Relaxed structures: amorphous SiO2/HfO2 with an oxide layer of 75% Gd and 25% Nd

Each slab has the added oxide between SiO2 below and HfO2 above. Learned potentials melted, quenched and relaxed it. DFT then relaxed only its middle, for up to 12 steps.

A slab (Gd6Hf24Nd2O108Si24), relaxed in r2SCAN:
164
Lattice="10.5 0 0 0 10.5 0 0 0 29" pbc="T T F"
O 6.974 1.133 5.061
O 4.211 0.313 5.241
O 1.548 0.157 5.285
O 9.504 0.503 5.251
O 8.792 3.213 5.25
Si 8.408 1.641 5.649
O 10.424 8.464 5.778
Si 5.689 0.572 5.911
O 9.564 5.928 5.899
Si 0.152 10.073 5.944
Si 2.854 0.858 5.957
O 3.076 2.492 6.032
Si 8.686 4.574 6.196
O 7.142 5.053 6.177
O 6.045 9.573 6.405
Si 9.586 7.378 6.676
O 4.683 4.481 6.794
O 8.088 7.968 6.775
O 5.433 1.809 6.948
Si 4.251 2.934 7.093
Si 5.97 5.375 7.241
O 8.391 1.663 7.284
O 5.741 6.997 7.32
Si 6.633 8.383 7.318
O 2.651 0.529 7.567
O 0.504 2.255 7.622
O 0.215 10.229 7.58
O 9.149 4.119 7.689
Si 9.465 2.589 8.086
Si 1.196 0.878 8.201
O 10.138 7.206 8.209
O 3.826 2.789 8.633
O 6.43 4.784 8.677
O 6.766 9.087 8.76
O 9.356 2.613 9.694
O 1.171 0.873 9.773
Si 9.98 6.93 9.778
Si 3.996 2.904 10.226
O 8.525 7.561 10.236
Si 6.394 4.522 10.275
O 10.069 5.39 10.251
Si 7.338 8.761 10.287
O 0.708 7.831 10.431
O 5.574 3.134 10.569
O 3.251 4.256 10.726
Si 9.635 3.831 10.76
O 7.898 4.491 10.794
O 2.683 9.561 10.81
O 3.5 7.218 10.919
Si 2.132 0.554 11.032
O 3.382 1.606 11.001
O 6.048 8.202 11.126
O 8.072 9.905 11.143
O 0.825 3.453 11.17
O 5.684 5.687 11.178
Si 2.15 8.071 11.252
Si 4.971 7.085 11.596
Si 2.039 4.374 11.788
O 1.587 5.838 12.204
O 1.079 0.583 12.277
O 9.28 3.451 12.34
Gd 9.913 9.292 12.251
O 1.596 8.303 12.754
Gd 8.442 5.478 12.873
O 9.622 7.287 12.976
O 2.432 3.583 13.18
O 4.752 7.171 13.212
Gd 0.482 2.398 13.355
Hf 0.878 6.753 13.938
Gd 7.408 1.104 14.234
O 6.91 5.216 14.287
O 9.167 9.897 14.283
O 10.284 5.104 14.415
O 3.61 1.146 14.573
Si 3.962 7.439 14.615
O 5.782 9.881 14.575
O 9.163 2.189 14.671
O 3.358 8.964 14.662
O 2.775 6.367 14.875
Si 4.235 10.273 15.015
O 6.113 2.785 15.058
Nd 3.471 3.309 15.184
O 0.325 8.107 15.376
Si 6.523 4.294 15.528
O 1.314 2.594 15.71
Si 9.585 9.089 15.659
O 5.04 7.458 15.886
Gd 9.843 3.697 16.014
O 5.101 4.798 16.223
O 8.266 8.201 16.194
O 7.474 0.328 16.264
Hf 6.435 9.019 16.38
O 7.726 4.479 16.646
O 4.478 10.294 16.681
O 9.924 10.138 16.933
Nd 1.336 1.001 17.404
Hf 4.717 6.139 17.657
O 3.388 2.158 17.843
O 9.877 2.172 17.922
O 10.455 4.818 17.893
Gd 8.48 6.245 17.905
O 6.453 7.392 17.946
Hf 8.352 0.779 18.019
O 3.047 4.844 18.032
O 3.092 7.388 18.073
O 10.374 7.393 18.144
O 6.71 2.096 18.161
Hf 4.987 0.999 18.288
O 6.517 9.964 18.273
Hf 1.448 6.068 18.528
O 5.58 4.922 19.002
O 1.44 9.776 19.126
O 8.675 9.905 19.445
Hf 3.032 3.388 19.505
Hf 10.121 3.483 19.549
O 8.43 4.638 19.515
Hf 6.777 3.495 19.619
Hf 6.7 8.521 19.64
Hf 3.124 8.686 19.622
Hf 10.277 8.741 19.561
O 4.343 10.203 19.584
O 1.432 2.178 19.819
O 4.868 2.364 20.023
O 1.387 4.683 19.967
O 8.363 7.422 20.006
O 8.475 2.143 20.082
O 1.448 7.389 20.132
O 4.923 7.565 20.081
O 3.16 3.344 21.692
O 6.672 3.341 21.695
O 10.168 3.343 21.695
O 3.164 8.591 21.687
O 6.672 8.591 21.689
O 10.167 8.592 21.688
O 3.163 0.814 21.887
O 6.668 0.814 21.885
O 10.165 0.815 21.89
O 3.166 6.063 21.888
O 6.665 6.062 21.884
O 10.164 6.062 21.888
Hf 1.414 1.93 22.179
Hf 4.915 1.928 22.172
Hf 8.417 1.932 22.177
Hf 1.414 7.177 22.17
Hf 4.916 7.178 22.172
Hf 8.415 7.18 22.17
Hf 3.164 4.592 23.279
Hf 6.665 4.594 23.278
Hf 10.164 4.593 23.281
Hf 3.164 9.839 23.274
Hf 6.667 9.843 23.274
Hf 10.165 9.84 23.276
O 4.912 3.297 23.643
O 1.417 8.543 23.644
O 4.916 8.546 23.643
O 8.418 8.546 23.645
O 1.414 0.485 23.705
O 4.916 0.487 23.697
O 8.415 0.489 23.704
O 1.417 3.296 23.655
O 8.42 3.297 23.654
O 1.414 5.739 23.702
O 4.917 5.739 23.705
O 8.411 5.741 23.702

A slab (Gd6Hf24Nd2O108Si24), relaxed in r2SCAN:
164
Lattice="10.5 0 0 0 10.5 0 0 0 29" pbc="T T F"
O 3.003 5.303 5.052
O 2.218 7.992 5.086
O 0.328 6.162 5.285
O 0.389 10.054 5.323
O 3.007 0.001 5.615
O 3.948 2.685 5.606
Si 1.937 6.441 5.59
O 8.006 0.011 5.744
O 5.602 4.932 5.832
O 9.13 8.247 5.812
Si 1.809 9.397 5.848
Si 4.059 4.326 5.898
O 8.254 5.712 6.05
Si 9.46 9.825 6.106
Si 9.542 6.713 6.163
Si 3.913 1.186 6.325
O 5.473 0.71 6.481
Si 6.841 5.403 6.83
Si 6.946 0.243 6.987
O 2.064 6.485 7.216
O 3.537 4.511 7.379
O 1.465 8.93 7.411
O 9.767 10.467 7.597
O 6.519 6.773 7.653
O 10.076 6.903 7.69
O 3.166 1.264 7.77
O 7.665 1.368 7.938
O 7.048 4.171 7.885
O 6.835 9.361 7.857
Si 1.074 7.456 8.051
Si 9.141 1.09 8.613
Si 6.793 7.977 8.712
O 10.055 2.446 8.848
Si 3.481 4.274 8.948
O 2.138 3.395 9.191
Si 3.03 0.69 9.309
O 4.921 3.71 9.411
Si 6.546 3.93 9.441
O 3.429 9.616 9.391
O 1.232 7.342 9.635
O 8.101 7.878 9.665
O 5.511 8.027 9.719
O 1.495 0.983 9.795
Si 0.91 2.517 9.758
O 3.251 5.637 9.751
O 9.069 0.466 10.071
O 6.923 5.362 10.197
O 7.217 2.831 10.386
O 3.935 1.361 10.516
Si 4.265 8.709 10.47
Si 2.25 6.549 10.616
O 0.565 3.11 11.22
O 3.283 7.649 11.201
Si 8.242 8.206 11.242
O 9.245 4.913 11.543
O 9.765 8.838 11.542
Si 9.047 10.337 11.516
Si 7.692 5.394 11.617
O 1.425 5.595 11.64
O 7.54 9.647 11.672
O 4.798 9.657 11.676
Si 4.206 0.685 11.98
Si 0.25 4.501 12.03
O 7.758 6.966 12.128
Nd 7.379 2.276 12.607
O 9.475 0.809 12.686
O 6.855 4.666 12.785
O 2.92 0.348 12.89
O 5.344 1.335 12.935
O 1.355 7.967 13.374
Gd 0.912 10.084 13.541
O 0.317 4.277 13.61
O 3.763 7.087 14.268
Gd 6.153 6.114 14.479
Nd 4.611 9.557 14.499
O 6.587 8.284 14.64
Gd 2.575 4.677 14.663
Si 2.228 7.566 14.656
O 7.532 2.813 14.807
O 3.397 2.659 15.062
O 10.066 9.373 15.185
O 2.428 9.02 15.395
O 1.37 0.896 15.535
Gd 9.422 3.877 15.59
O 1.55 6.377 15.577
O 4.704 4.924 15.682
O 7.87 5.585 15.706
Hf 8.229 8.825 15.685
Gd 5.642 2.703 15.887
O 1.14 3.458 15.939
Si 2.163 2.213 16.026
O 7.576 0.024 16.246
O 4.673 0.486 16.183
Hf 0.943 9.778 16.793
O 8.468 7.783 17.285
O 9.188 2.57 17.49
O 9.819 5.221 17.527
O 0.6 7.988 17.475
O 2.787 2.049 17.555
O 6.304 4.354 17.573
O 2.718 4.648 17.603
O 6.044 6.988 17.663
O 3.113 7.102 17.706
Hf 4.524 5.57 17.78
Hf 7.843 5.839 17.769
Hf 1.211 6.042 17.832
O 6.146 1.751 17.912
Hf 8.142 0.833 17.987
O 9.959 10.409 17.965
Hf 4.223 0.612 18.123
O 2.435 9.964 18.221
Gd 9.625 8.513 19.143
O 4.729 9.469 19.077
O 7.596 9.717 19.093
Hf 6.313 3.245 19.327
Hf 2.586 3.29 19.288
Hf 9.793 3.401 19.279
Hf 6.299 8.218 19.303
Hf 2.953 8.278 19.268
O 4.514 4.307 19.37
O 8.013 4.448 19.383
O 0.977 4.569 19.363
O 7.943 7.035 19.704
O 1.182 7.193 19.701
O 4.333 1.816 19.753
O 8.047 1.92 19.777
O 0.961 2.078 19.751
O 4.546 7.037 19.802
O 2.755 3.046 21.41
O 6.252 3.046 21.406
O 9.753 3.048 21.407
O 2.756 8.293 21.393
O 6.259 8.297 21.392
O 9.762 8.294 21.391
O 2.757 0.518 21.597
O 6.256 0.52 21.601
O 9.758 0.52 21.595
O 2.759 5.764 21.593
O 6.257 5.767 21.585
O 9.757 5.766 21.591
Hf 1.007 1.634 21.889
Hf 4.506 1.635 21.893
Hf 8.008 1.635 21.89
Hf 1.009 6.881 21.873
Hf 4.508 6.883 21.872
Hf 8.008 6.884 21.871
Hf 2.758 4.299 22.991
Hf 6.256 4.302 22.986
Hf 9.755 4.3 22.989
Hf 2.757 9.542 22.981
Hf 6.258 9.544 22.983
Hf 9.759 9.543 22.979
O 1.007 8.245 23.349
O 4.511 8.25 23.344
O 8.01 8.251 23.344
O 1.007 0.187 23.41
O 4.504 0.191 23.416
O 8.01 0.192 23.411
O 1.003 3.001 23.363
O 4.508 3.004 23.367
O 8.005 3.006 23.362
O 1.007 5.444 23.407
O 4.508 5.448 23.407
O 8.004 5.449 23.405

A slab (Gd6Hf24Nd2O108Si24), relaxed in r2SCAN:
164
Lattice="10.5 0 0 0 10.5 0 0 0 29" pbc="T T F"
O 7.656 1.917 5.331
O 2.867 2.865 5.296
O 5.545 3.432 5.262
O 0.218 3.483 5.257
O 0.972 0.906 5.394
O 0.403 8.743 5.451
O 8.999 10.304 5.45
O 10.279 6.094 5.568
O 8.203 4.44 5.667
Si 1.363 2.436 5.784
Si 7.058 3.302 5.879
Si 9.795 4.607 6.018
O 2.228 7.192 5.98
Si 0.024 10.211 5.972
Si 4.264 2.882 6.142
Si 7.805 0.562 6.196
Si 0.621 7.326 6.191
O 6.435 10.212 6.191
O 4.045 9.175 6.441
O 4.459 1.349 6.67
Si 3.308 7.849 6.989
Si 5.028 10.358 6.974
O 4.31 6.599 7.279
O 1.403 2.57 7.406
O 6.815 3.069 7.45
O 4.238 3.925 7.399
O 10.083 4.404 7.629
O 0.079 10.281 7.61
O 8.265 0.832 7.741
O 2.075 5.135 7.811
O 0.199 7.421 7.776
Si 3.682 5.298 8.033
Si 1.043 3.939 8.206
O 2.537 8.238 8.378
O 5.268 10.115 8.553
Si 9.358 0.05 8.662
Si 6.828 3.422 9
Si 1.147 7.725 9.034
O 6.663 5.01 9.308
O 8.982 9.196 9.4
O 5.394 2.709 9.483
O 3.964 5.024 9.636
O 10.029 1.027 9.766
O 0.836 3.989 9.799
O 7.918 2.749 9.908
O 7.375 7.362 9.923
Si 5.2 9.806 10.154
Si 4.306 3.56 10.349
O 2.913 2.735 10.492
O 0.876 7.568 10.501
O 6.81 9.909 10.523
Si 6.994 5.949 10.591
Si 7.967 8.713 10.568
O 4.564 8.397 10.671
Si 1.591 3.463 11.131
O 4.656 0.46 11.153
Si 10.211 1.096 11.363
Gd 6.744 1.711 11.39
O 8.148 5.274 11.491
O 5.737 6.245 11.596
O 0.676 2.333 11.825
O 5.033 3.495 11.795
O 0.517 10.238 11.847
Si 4.773 7.466 12.039
O 8.793 1.179 12.122
O 8.363 8.563 12.085
O 2.088 4.535 12.243
O 3.362 6.858 12.571
Si 8.241 4.867 13.069
O 5.399 8.451 13.194
O 7.436 3.442 13.287
Si 2.734 5.564 13.348
Gd 4.376 10.487 13.306
Si 0.557 9.89 13.418
O 9.783 4.578 13.48
O 6.238 1.101 13.568
Gd 5.265 3.359 13.914
O 7.574 6.007 13.993
O 10.263 8.629 14.025
O 2.084 9.754 14.087
O 10.467 0.715 14.175
Nd 7.941 8.171 14.211
Gd 8.429 1.602 14.333
O 3.846 4.895 14.299
O 1.539 6.049 14.37
O 3.756 1.782 14.569
Gd 1.698 1.469 15.227
Hf 0.08 4.757 15.258
Gd 1.172 7.882 15.516
O 1.586 3.522 15.674
O 9.224 3.207 15.76
O 9.819 6.596 15.841
O 8.295 10.366 15.761
Nd 3.591 3.361 17.095
O 2.344 1.019 17.286
O 2.605 8.438 17.338
O 2.498 5.415 17.396
O 7.913 8.249 17.434
O 10.491 8.582 17.427
O 4.993 1.246 17.474
O 10.454 4.863 17.549
O 5.123 5.172 17.489
Hf 9.021 10.043 17.538
O 10.101 1.37 17.585
O 7.94 4.97 17.588
O 5.093 8.477 17.587
Hf 9.185 3.272 17.762
Hf 9.07 6.624 17.811
Hf 3.796 10.145 17.936
Hf 3.858 6.777 17.978
O 7.498 2.859 18.715
O 7.487 10.356 18.821
O 2.23 3.168 18.902
Hf 1.111 1.393 19.008
Hf 6.428 4.917 18.98
Hf 1.324 4.997 19.044
Hf 6.543 8.426 19.008
Hf 6.155 1.465 19.08
Hf 1.214 8.495 19.088
O 7.575 6.68 19.316
O 10.364 6.728 19.421
O 2.422 6.814 19.424
O 2.382 10.172 19.364
O 5.112 3.237 19.506
O 10.309 3.168 19.521
O 5.121 6.708 19.545
O 10.331 10.137 19.503
O 5.046 10.156 19.555
O 1.012 1.446 21.159
O 6.261 1.445 21.157
O 1.014 4.947 21.16
O 6.264 4.947 21.16
O 1.013 8.445 21.159
O 6.264 8.445 21.16
O 3.735 1.444 21.354
O 8.985 1.443 21.353
O 3.734 4.942 21.355
O 8.986 4.942 21.355
O 3.735 8.441 21.355
O 8.985 8.443 21.355
Hf 4.849 3.192 21.642
Hf 10.1 3.192 21.643
Hf 4.85 6.692 21.644
Hf 10.099 6.694 21.643
Hf 4.848 10.193 21.642
Hf 10.099 10.193 21.642
Hf 2.263 1.441 22.743
Hf 7.512 1.441 22.743
Hf 2.263 4.941 22.745
Hf 7.514 4.941 22.744
Hf 2.263 8.44 22.744
Hf 7.513 8.441 22.743
O 0.967 3.195 23.117
O 6.217 3.195 23.115
O 0.966 6.697 23.119
O 6.216 6.695 23.118
O 0.967 10.195 23.116
O 6.216 10.196 23.116
O 3.409 3.191 23.168
O 8.659 3.191 23.167
O 3.408 6.689 23.167
O 8.658 6.691 23.167
O 3.408 10.191 23.165
O 8.659 10.191 23.166

A slab (Gd6Hf24Nd2O108Si24), relaxed in r2SCAN:
164
Lattice="10.5 0 0 0 10.5 0 0 0 29" pbc="T T F"
O 1.528 5.65 5.345
O 10.086 7.745 5.444
O 2.357 2.89 5.546
O 7.409 8.107 5.533
O 4.692 8.739 5.486
O 2.846 0.21 5.594
O 0.362 1.265 5.62
O 3.949 4.829 5.97
Si 0.961 7.053 6.027
O 2.122 8.178 5.965
O 8.904 10.155 6.014
Si 1.901 1.433 6.108
Si 2.369 4.428 6.1
O 8.444 2.309 6.246
Si 8.849 8.543 6.166
Si 3.306 9.261 6.192
O 6.804 4.389 6.259
Si 5.981 8.136 6.296
Si 9.491 1.085 6.466
Si 5.364 5.053 6.74
O 5.612 6.641 6.779
Si 8.04 3.655 7.069
O 9.398 4.539 7.321
O 0.579 6.617 7.544
O 1.598 4.3 7.555
O 6.166 9.104 7.604
O 1.927 1.31 7.741
O 8.875 8.168 7.74
O 3.611 9.394 7.792
O 9.86 1.13 8.053
Si 0.256 5.11 8.059
O 5.057 4.369 8.171
O 7.438 3.297 8.546
Si 4.966 9.235 8.683
Si 0.757 1.27 8.857
Si 6.128 3.842 9.32
Si 8.68 8.328 9.332
O 4.629 7.875 9.556
O 0.217 5.295 9.677
O 5.176 10.47 9.675
O 0.867 2.57 9.819
O 0.798 10.473 9.839
O 2.038 7.264 10.047
O 10.024 7.779 10.012
O 5.53 2.568 10.09
O 7.393 7.59 10.104
O 8.284 9.744 10.114
Si 0.582 6.688 10.491
O 6.54 4.835 10.561
Si 3.473 7.671 10.695
O 3.235 3.252 10.948
Si 1.745 2.72 11.208
Si 4.828 10.254 11.239
Si 7.474 8.8 11.266
O 3.518 9.287 11.346
Si 4.642 2.653 11.429
Si 0.756 0.086 11.467
O 1.915 1.198 11.791
O 6.107 9.494 11.91
O 4.636 1.143 12.017
O 3.601 6.852 12.03
O 0.427 6.419 12.108
O 9.898 0.71 12.159
O 0.964 3.616 12.242
Si 6.481 4.732 12.203
O 0.98 9.21 12.257
O 5.285 3.636 12.546
O 8.343 8.409 12.511
Gd 9.565 2.869 12.814
O 6.179 6.177 12.849
O 7.785 4.154 12.97
Gd 2.764 8.383 13.468
Si 0.269 6.208 13.699
Gd 9.701 9.454 13.73
O 10.236 4.734 14.196
O 4.849 7.908 14.34
Si 5.784 6.59 14.376
O 1.69 6.43 14.542
O 9.818 7.243 14.536
O 3.711 10.24 14.459
O 9.502 1.985 14.828
Hf 5.559 9.82 14.841
O 7.722 10.035 14.872
O 1.179 9.145 14.975
O 5.955 1.404 15.139
O 5.374 5.23 15.172
O 7.114 7.132 15.171
O 2.8 2.543 15.475
Nd 8.327 5.259 15.543
Hf 7.867 1.45 15.744
Gd 4.841 3.192 15.786
Nd 1.398 4.22 15.848
Gd 2.226 0.415 15.993
Hf 1.035 7.569 16.356
O 7.443 3.299 16.712
Gd 7.952 8.578 16.7
O 5.53 9.287 16.706
O 10.3 5.873 16.843
O 10.098 8.819 17.046
O 2.553 5.84 17.142
O 2.516 8.81 17.165
O 8.016 0.346 17.312
O 3.844 0.698 17.64
O 7.539 5.92 17.771
O 0.77 0.674 17.852
O 0.539 3.614 17.952
O 4.228 3.58 17.962
Hf 4.15 9.216 18.269
Hf 3.796 5.417 18.632
Hf 7.52 3.706 18.738
O 4.841 7.257 18.69
O 0.857 7.401 18.657
Hf 0.382 5.5 18.828
O 7.373 8.628 18.795
Hf 0.587 9.353 18.825
O 6.247 2.172 19.065
Hf 7.493 0.427 19.182
Hf 4.155 1.812 19.216
Hf 0.447 2.056 19.188
O 8.819 2.225 19.171
Hf 6.781 6.835 19.279
O 5.883 4.908 19.596
O 9.128 4.873 19.617
O 2.426 9.74 19.617
O 5.5 10.261 19.579
O 2.326 2.3 19.658
O 2.192 5.02 19.662
O 9.381 10.099 19.668
O 0.484 0.928 21.237
O 3.985 0.927 21.239
O 7.487 0.93 21.238
O 0.487 6.176 21.237
O 3.986 6.177 21.234
O 7.485 6.179 21.236
O 0.49 3.651 21.433
O 3.988 3.65 21.434
O 7.488 3.652 21.432
O 0.492 8.902 21.435
O 3.988 8.9 21.434
O 7.488 8.902 21.433
Hf 2.239 4.765 21.721
Hf 5.738 4.766 21.72
Hf 9.239 4.766 21.719
Hf 2.241 10.016 21.724
Hf 5.738 10.016 21.723
Hf 9.24 10.015 21.721
Hf 0.488 2.179 22.822
Hf 3.988 2.18 22.823
Hf 7.489 2.18 22.822
Hf 0.489 7.429 22.821
Hf 3.988 7.428 22.821
Hf 7.487 7.43 22.821
O 2.236 0.887 23.194
O 5.738 0.887 23.194
O 9.238 0.883 23.194
O 5.739 3.328 23.248
O 9.238 3.325 23.244
O 2.24 6.137 23.191
O 5.736 6.136 23.191
O 9.237 6.134 23.191
O 5.738 8.577 23.249
O 9.239 8.574 23.244
O 2.239 3.328 23.251
O 2.239 8.577 23.253

A slab (Gd6Hf24Nd2O108Si24), relaxed in r2SCAN:
164
Lattice="10.5 0 0 0 10.5 0 0 0 29" pbc="T T F"
O 2.196 9.582 5.046
O 3.457 1.497 5.185
O 4.907 9.695 5.204
O 2.229 6.995 5.331
O 3.56 4.339 5.428
O 10.252 8.343 5.561
Si 3.481 10.419 5.616
Si 1.383 8.343 5.764
O 7.583 8.795 5.816
Si 3.714 2.834 6.115
Si 2.72 5.62 6.094
O 10.402 2.577 6.325
Si 6.082 9.27 6.281
O 9.355 0.16 6.401
O 1.267 4.969 6.415
Si 9.071 9.065 6.472
O 5.261 2.635 6.635
O 6.335 0.138 7.096
Si 0.986 3.529 7.089
O 5.471 8.047 7.144
Si 9.438 1.567 7.181
O 2.467 2.821 7.212
O 7.912 2.169 7.334
O 3.667 6.087 7.341
O 3.37 10.364 7.256
O 1.453 8.596 7.37
Si 6.341 1.71 7.451
O 9.073 8.654 8.06
Si 4.519 7.212 8.153
Si 2.511 9.425 8.274
O 0.241 3.894 8.463
O 10.253 1.353 8.575
O 9.43 6.233 8.801
O 3.45 8.221 8.864
O 5.963 1.818 8.996
O 1.938 0.003 9.344
O 5.361 6.478 9.3
Si 9.033 7.692 9.371
Si 10.109 4.942 9.527
Si 0.716 1.04 9.826
O 7.611 7.503 10.114
O 1.444 2.348 10.451
O 8.916 4.352 10.452
O 10.096 8.2 10.47
Si 6.114 1.721 10.581
O 0.832 5.113 10.554
Si 6.091 7.147 10.586
O 5.447 8.634 10.872
O 6.855 0.347 11.047
O 3.231 4.265 10.968
O 0.102 0.189 11.065
O 6.929 3.03 11.101
O 4.67 1.913 11.225
Si 1.714 3.877 11.175
Si 0.387 9.106 11.568
Si 8.289 3.662 11.747
O 1.953 8.895 11.679
Nd 3.134 0.283 11.825
O 5.86 6.212 11.884
Si 6.2 9.636 11.918
Gd 4.874 4.071 12.235
O 9.297 2.623 12.443
O 1.295 3.655 12.71
O 7.229 8.726 12.775
O 5.072 10.174 12.924
O 7.71 4.584 12.989
O 10.273 8.949 13.064
O 6.106 2.685 13.725
O 8.463 0.643 13.817
O 3.062 1.383 13.775
Si 9.328 1.966 13.957
Gd 6.459 6.869 14.119
Hf 8.664 9.188 14.117
O 3.629 4.202 14.154
Hf 2.069 2.903 14.372
Si 7.167 3.721 14.364
O 0.3 1.713 14.611
Gd 5.186 0.937 14.876
O 8.515 3.027 14.953
O 8.254 7.467 14.971
O 6.402 4.9 15.166
O 3.593 9.946 15.578
O 6.809 9.995 15.596
O 5.066 7.555 15.768
O 9.368 9.735 16.069
Nd 1.195 10.101 16.084
Gd 4.397 4.373 16.216
Si 3.85 8.51 16.245
O 2.563 2.8 16.338
O 2.386 7.819 16.294
O 5.662 2.506 16.398
Si 7.905 10.035 16.752
O 7.902 0.829 17.738
O 0.727 0.913 17.899
O 3.989 6.044 17.947
O 4.081 8.771 17.921
O 7.656 8.878 17.911
O 7.648 6.002 17.993
O 0.803 6.1 18.043
O 4.129 0.977 18.132
O 0.8 8.803 18.072
O 0.598 3.387 18.228
Gd 5.923 7.292 18.209
Gd 9.438 7.264 18.165
O 7.729 3.264 18.282
O 4.202 3.48 18.289
Hf 2.437 2.23 18.384
Hf 5.881 2.211 18.377
Hf 2.338 7.299 18.413
Hf 9.467 2.223 18.513
Hf 7.653 4.796 19.642
Hf 0.693 10.046 19.649
Hf 4.174 10.073 19.607
O 6.048 0.651 19.695
Hf 0.669 4.812 19.679
Hf 4.152 4.861 19.75
Hf 7.704 9.986 19.726
O 2.382 0.67 19.835
O 9.433 0.688 19.818
O 9.427 5.844 19.859
O 5.883 5.875 19.886
O 2.415 5.949 19.983
O 2.479 8.643 20.049
O 5.94 8.691 20.049
O 2.413 3.396 20.094
O 5.911 3.374 20.125
O 9.385 8.668 20.052
O 9.448 3.355 20.163
O 0.675 4.542 21.77
O 4.174 4.541 21.771
O 7.676 4.543 21.77
O 0.674 9.791 21.752
O 4.171 9.79 21.751
O 7.673 9.79 21.754
O 0.676 2.019 21.961
O 4.179 2.017 21.96
O 7.678 2.019 21.962
O 0.675 7.264 21.953
O 4.176 7.265 21.954
O 7.675 7.264 21.953
Hf 2.426 8.382 22.236
Hf 5.926 8.381 22.236
Hf 9.426 8.38 22.236
Hf 2.428 3.133 22.256
Hf 5.927 3.133 22.257
Hf 9.426 3.135 22.256
Hf 0.677 0.544 23.339
Hf 4.177 0.543 23.339
Hf 7.678 0.544 23.341
Hf 0.675 5.8 23.349
Hf 4.175 5.801 23.35
Hf 7.675 5.801 23.351
O 2.424 4.509 23.725
O 5.925 4.509 23.725
O 9.424 4.509 23.725
O 2.427 9.756 23.705
O 5.924 9.755 23.703
O 9.429 9.754 23.704
O 2.427 1.694 23.776
O 5.929 1.694 23.779
O 9.427 1.693 23.778
O 2.424 6.95 23.77
O 5.925 6.951 23.772
O 9.425 6.95 23.771

A slab (Gd6Hf24Nd2O108Si24), relaxed in r2SCAN:
164
Lattice="10.5 0 0 0 10.5 0 0 0 29" pbc="T T F"
O 2.8 1.732 5.016
O 3.78 4.45 5.109
O 2.109 9.531 5.248
O 5.702 6.305 5.364
O 2.849 6.98 5.441
Si 3.501 2.99 5.798
Si 4.111 5.93 5.76
O 8.087 7.658 5.834
Si 2.239 0.499 5.946
O 0.204 7.961 6.146
Si 1.842 8.138 6.09
O 8.111 5.045 6.237
Si 7.133 6.383 6.236
O 4.866 2.257 6.288
O 0.777 1.049 6.373
O 9.102 10.183 6.351
Si 9.228 8.556 6.604
O 8.94 2.442 6.661
Si 9.775 1.052 6.96
O 2.535 3.349 7.063
O 3.264 0.193 7.228
Si 8.142 3.76 7.262
O 4.159 5.885 7.383
O 6.579 3.515 7.54
O 2.259 8.384 7.659
Si 5.511 2.351 7.762
O 6.653 6.576 7.778
O 4.837 8.443 7.792
Si 3.508 9.333 8.121
Si 5.133 6.892 8.227
O 8.918 8.432 8.194
O 6.283 1.079 8.408
O 9.939 0.973 8.58
Si 2.794 3.078 8.632
O 4.367 2.756 8.831
O 8.663 4.085 8.773
O 1.607 2.123 9.106
O 2.651 4.364 9.641
O 3.277 9.62 9.664
Si 0.194 1.77 9.797
O 5.234 6.449 9.807
Si 8.945 8.823 9.765
Si 6.866 0.757 9.874
O 8.036 10.184 9.915
Si 8.258 3.51 10.213
O 10.414 8.959 10.346
O 7.352 2.196 10.427
O 9.783 2.918 10.551
O 8.071 7.745 10.664
O 5.621 0.254 10.761
O 7.279 4.682 10.838
Si 5.877 5.538 11.019
O 0.797 0.999 11.151
Si 3.009 4.421 11.22
Gd 1.845 9.255 11.245
O 4.631 4.585 11.482
O 2.195 5.666 11.828
O 2.498 3.013 11.919
Si 5.285 9.89 12.052
Si 7.545 7.748 12.19
O 4.077 8.86 12.198
O 6.298 6.582 12.254
Si 1.421 1.911 12.412
O 6.621 9.085 12.538
O 1.506 7.922 13.047
O 2.257 0.635 13.089
O 4.901 0.523 13.237
O 0.242 2.506 13.29
Si 1.934 6.358 13.296
O 8.572 7.585 13.369
O 0.6 5.794 14.024
Si 3.483 0.247 14.088
O 8.593 1.097 14.147
O 3.368 6.134 14.088
Gd 5.004 7.672 14.162
Si 9.834 2.018 14.608
Nd 10.321 7.924 14.818
O 3.355 9.299 14.826
Nd 6.561 1.276 14.93
O 9.178 3.388 15.312
O 5.789 3.469 15.283
O 5.9 9.382 15.298
O 3.737 1.134 15.438
O 0.4 1.196 15.487
O 2.084 3.678 15.669
Gd 3.965 4.685 15.886
Gd 0.331 4.852 16.029
O 5.567 6.383 16.141
Gd 7.381 4.7 16.156
O 8.987 6.485 16.233
O 1.597 6.978 16.158
Hf 4.51 9.934 16.543
Gd 1.898 1.888 16.895
O 6.111 0.616 17.213
O 3.863 8.432 17.716
O 3.826 3.26 17.887
O 0.007 8.412 17.864
O 6.973 3.2 17.952
O 0.332 3.338 17.986
O 3.587 5.852 18.013
Hf 1.916 7.193 18.042
O 7.102 8.333 18.005
O 3.64 0.582 18.098
O 0.226 5.967 18.078
O 0.325 0.608 18.17
O 7.225 5.763 18.165
Hf 5.466 7.017 18.238
Hf 8.874 7.18 18.236
Hf 5.342 2.073 18.441
Hf 0.119 2.012 19.532
O 1.968 8.659 19.53
Hf 0.126 9.633 19.505
Hf 7.263 4.35 19.64
Hf 3.568 4.474 19.61
Hf 0.236 4.785 19.622
Hf 7.071 9.673 19.595
Hf 3.586 9.799 19.639
O 5.337 8.646 19.746
O 8.824 8.655 19.777
O 9.1 3.428 19.892
O 5.551 0.677 19.994
O 1.802 3.398 19.962
O 5.393 3.398 19.983
O 5.369 5.92 19.967
O 1.96 5.966 20.018
O 8.956 5.971 20.007
O 9.064 0.686 20.077
O 1.784 0.656 20.162
O 0.174 4.745 21.705
O 3.675 4.744 21.702
O 7.175 4.743 21.704
O 0.174 9.994 21.702
O 3.675 9.992 21.703
O 7.175 9.993 21.703
O 0.175 2.021 21.899
O 3.675 2.02 21.898
O 7.176 2.021 21.9
O 0.176 7.272 21.896
O 3.675 7.271 21.9
O 7.176 7.27 21.9
Hf 1.924 0.908 22.184
Hf 5.425 0.907 22.187
Hf 8.924 0.909 22.187
Hf 1.924 6.158 22.188
Hf 5.425 6.158 22.188
Hf 8.926 6.157 22.187
Hf 0.175 3.494 23.288
Hf 3.675 3.494 23.286
Hf 7.175 3.495 23.288
Hf 0.176 8.743 23.285
Hf 3.676 8.744 23.287
Hf 7.177 8.743 23.287
O 1.924 2.347 23.71
O 5.425 2.348 23.711
O 8.926 2.349 23.712
O 1.928 4.788 23.66
O 5.421 4.788 23.66
O 8.922 4.79 23.662
O 1.924 7.597 23.712
O 5.426 7.598 23.712
O 8.928 7.597 23.712
O 1.923 10.038 23.658
O 5.425 10.038 23.66
O 8.924 10.038 23.66
